Relaxed structures from a DFT study of a vacancy on an outer site of N in free-standing monolayer WSi2N4

They can include metastable forms and reference structures, such as a clean host or a free molecule. Learned potentials proposed many of the starting structures, and made any amorphous part.

A slab (N143Si72W36, charge -1), relaxed in rev-vdW-DF2:
251
Lattice="17.4433 0 0 -8.7216 15.1063 0 0 0 23" pbc="T T F"
N 1.454 0.841 7.987
N 4.364 0.839 7.987
N 7.27 0.838 7.985
N 10.175 0.837 7.984
N 13.081 0.838 7.985
N 15.987 0.839 7.987
N -0.001 3.361 7.985
N 2.909 3.361 7.985
N 5.817 3.36 7.988
N 8.723 3.36 7.986
N 11.628 3.36 7.986
N 14.534 3.36 7.988
N -1.456 5.878 7.994
N 1.454 5.877 7.994
N 4.363 5.879 7.994
N 7.27 5.881 7.993
N 10.175 5.882 7.993
N 13.08 5.881 7.993
N -2.911 8.397 8.001
N -0.001 8.393 7.998
N 2.909 8.393 7.998
N 5.818 8.398 8.001
N 8.724 8.401 8.003
N 11.627 8.401 8.003
N -4.364 10.916 8.008
N -1.455 10.91 7.999
N 1.454 10.908 7.996
N 4.363 10.91 7.999
N 7.272 10.916 8.008
N 10.175 10.919 8.01
N -5.814 13.431 8
N -2.906 13.427 7.993
N 0.001 13.425 7.991
N 2.907 13.425 7.991
N 5.813 13.427 7.993
N 8.721 13.431 8
Si -0.001 1.68 8.49
Si 2.909 1.681 8.489
Si 5.817 1.679 8.491
Si 8.723 1.679 8.488
Si 11.628 1.679 8.488
Si 14.534 1.679 8.492
Si -1.455 4.198 8.495
Si 1.454 4.196 8.494
Si 4.362 4.198 8.494
Si 7.269 4.2 8.492
Si 10.175 4.201 8.491
Si 13.081 4.2 8.493
Si -2.909 6.718 8.501
Si -0.001 6.714 8.501
Si 2.908 6.714 8.501
Si 5.816 6.718 8.501
Si 8.723 6.722 8.501
Si 11.628 6.722 8.501
Si -4.363 9.238 8.51
Si -1.455 9.233 8.504
Si 1.454 9.23 8.502
Si 4.362 9.233 8.504
Si 7.27 9.238 8.51
Si 10.175 9.241 8.512
Si 0 11.748 8.5
Si 2.908 11.748 8.5
Si -5.816 11.758 8.518
Si -2.908 11.752 8.507
Si 5.815 11.752 8.507
Si 8.723 11.758 8.518
Si -7.268 14.272 8.504
Si -4.359 14.269 8.5
Si -1.452 14.266 8.496
Si 1.454 14.266 8.493
Si 4.36 14.266 8.496
Si 7.266 14.269 8.501
N -0.005 1.683 10.226
N 2.913 1.683 10.226
N 5.823 1.679 10.23
N 8.725 1.68 10.227
N 11.625 1.68 10.227
N 14.528 1.679 10.23
N -1.456 4.197 10.234
N 1.454 4.192 10.234
N 4.363 4.197 10.234
N 7.271 4.205 10.232
N 10.175 4.207 10.23
N 13.08 4.204 10.232
N -2.908 6.717 10.242
N 0 6.709 10.241
N 2.907 6.709 10.241
N 5.815 6.717 10.241
N 8.723 6.726 10.241
N 11.628 6.726 10.241
N -1.453 9.229 10.244
N 1.454 9.226 10.242
N 4.361 9.229 10.244
N 0.001 11.745 10.241
N 2.906 11.745 10.241
N -2.907 11.75 10.246
N 5.815 11.75 10.247
N -7.268 14.274 10.241
N -4.352 14.265 10.238
N -1.449 14.264 10.236
N 1.454 14.264 10.234
N 4.357 14.264 10.236
N 7.259 14.265 10.239
N -4.364 9.24 10.25
N 7.271 9.24 10.25
N 10.175 9.247 10.253
N -5.82 11.764 10.259
N 8.727 11.764 10.259
W -0.006 0.01 11.481
W 2.914 0.01 11.481
W 5.821 0.001 11.49
W 8.724 0.001 11.485
W 11.626 0.001 11.486
W 14.53 0.001 11.49
W 1.454 2.512 11.484
W 4.368 2.517 11.483
W 7.276 2.523 11.479
W 10.175 2.524 11.478
W 13.075 2.523 11.479
W 15.983 2.517 11.483
W -2.908 5.036 11.491
W 0.001 5.026 11.493
W 2.907 5.026 11.492
W 5.815 5.036 11.49
W 8.723 5.044 11.487
W 11.628 5.044 11.487
W -1.452 7.548 11.496
W 1.454 7.545 11.495
W 4.359 7.549 11.496
W -4.36 7.559 11.498
W 7.268 7.559 11.498
W 10.175 7.565 11.499
W -5.815 10.086 11.51
W -2.906 10.072 11.5
W 0.001 10.066 11.496
W 2.906 10.066 11.496
W 5.813 10.072 11.5
W 8.722 10.086 11.51
W -7.268 12.617 11.523
W -4.36 12.596 11.505
W -1.451 12.587 11.495
W 1.454 12.586 11.492
W 4.358 12.587 11.495
W 7.267 12.596 11.505
N -0.017 1.675 12.725
N 2.925 1.675 12.725
N 5.836 1.685 12.733
N 8.73 1.685 12.731
N 11.62 1.685 12.731
N 14.514 1.685 12.733
N -1.455 4.185 12.744
N 1.454 4.175 12.743
N 4.363 4.185 12.744
N 7.275 4.2 12.737
N 10.175 4.203 12.735
N 13.076 4.2 12.737
N -2.905 6.71 12.749
N 0.002 6.7 12.747
N 2.905 6.7 12.747
N 5.813 6.71 12.748
N 8.722 6.72 12.747
N 11.629 6.72 12.747
N -1.45 9.225 12.75
N 1.454 9.222 12.748
N 4.357 9.225 12.75
N 0.002 11.744 12.747
N 2.905 11.744 12.747
N -1.446 14.268 12.743
N 1.454 14.267 12.741
N 4.354 14.268 12.743
N -4.359 9.236 12.755
N 7.266 9.236 12.755
N 10.175 9.243 12.759
N -2.902 11.748 12.751
N 5.809 11.748 12.751
N -5.815 11.769 12.768
N 8.722 11.769 12.768
N -7.268 14.34 12.757
N -4.353 14.277 12.75
N 7.261 14.277 12.751
Si -0.07 1.487 14.488
Si 2.975 1.49 14.489
Si 5.881 1.677 14.477
Si 8.741 1.679 14.473
Si 11.609 1.679 14.473
Si 14.468 1.677 14.477
Si -1.44 4.138 14.491
Si 1.454 4.092 14.492
Si 4.349 4.139 14.491
Si 7.275 4.201 14.48
Si 10.175 4.205 14.478
Si 13.076 4.201 14.48
Si -2.9 6.697 14.493
Si 0.007 6.667 14.492
Si 2.9 6.667 14.492
Si 5.807 6.698 14.492
Si 8.722 6.725 14.49
Si 11.629 6.725 14.49
Si -4.362 9.244 14.499
Si -1.449 9.212 14.493
Si 1.453 9.204 14.491
Si 4.356 9.212 14.493
Si 7.269 9.243 14.499
Si 10.175 9.258 14.503
Si -2.907 11.743 14.496
Si 0.001 11.733 14.49
Si 2.905 11.733 14.49
Si 5.813 11.743 14.496
Si -5.832 11.813 14.523
Si 8.738 11.812 14.523
Si -4.363 14.266 14.512
Si -1.447 14.258 14.488
Si 1.453 14.257 14.485
Si 4.353 14.258 14.488
Si 7.27 14.266 14.513
Si -7.271 14.62 14.525
N 4.509 0.822 15.011
N 7.319 0.831 14.98
N 10.175 0.832 14.981
N 13.03 0.831 14.98
N 15.84 0.822 15.013
N -0.003 3.25 14.978
N 2.912 3.253 14.979
N 5.838 3.352 14.981
N 8.73 3.359 14.977
N 11.621 3.359 14.977
N 14.513 3.352 14.981
N -1.451 5.834 14.987
N 1.454 5.805 14.983
N 4.359 5.835 14.987
N 7.273 5.876 14.988
N 10.175 5.882 14.987
N 13.078 5.876 14.989
N -2.907 8.381 14.993
N 0.003 8.357 14.99
N 2.904 8.357 14.99
N 5.814 8.381 14.992
N 8.724 8.401 14.996
N 11.627 8.401 14.996
N -4.367 10.922 14.996
N -1.449 10.892 14.991
N 1.453 10.887 14.99
N 4.356 10.891 14.991
N 7.274 10.921 14.996
N 10.175 10.929 15.008
N -2.891 13.414 14.988
N 0.006 13.412 14.987
N 2.9 13.412 14.987
N 5.798 13.414 14.989
N -5.837 13.484 15.015
N 8.742 13.481 15.016
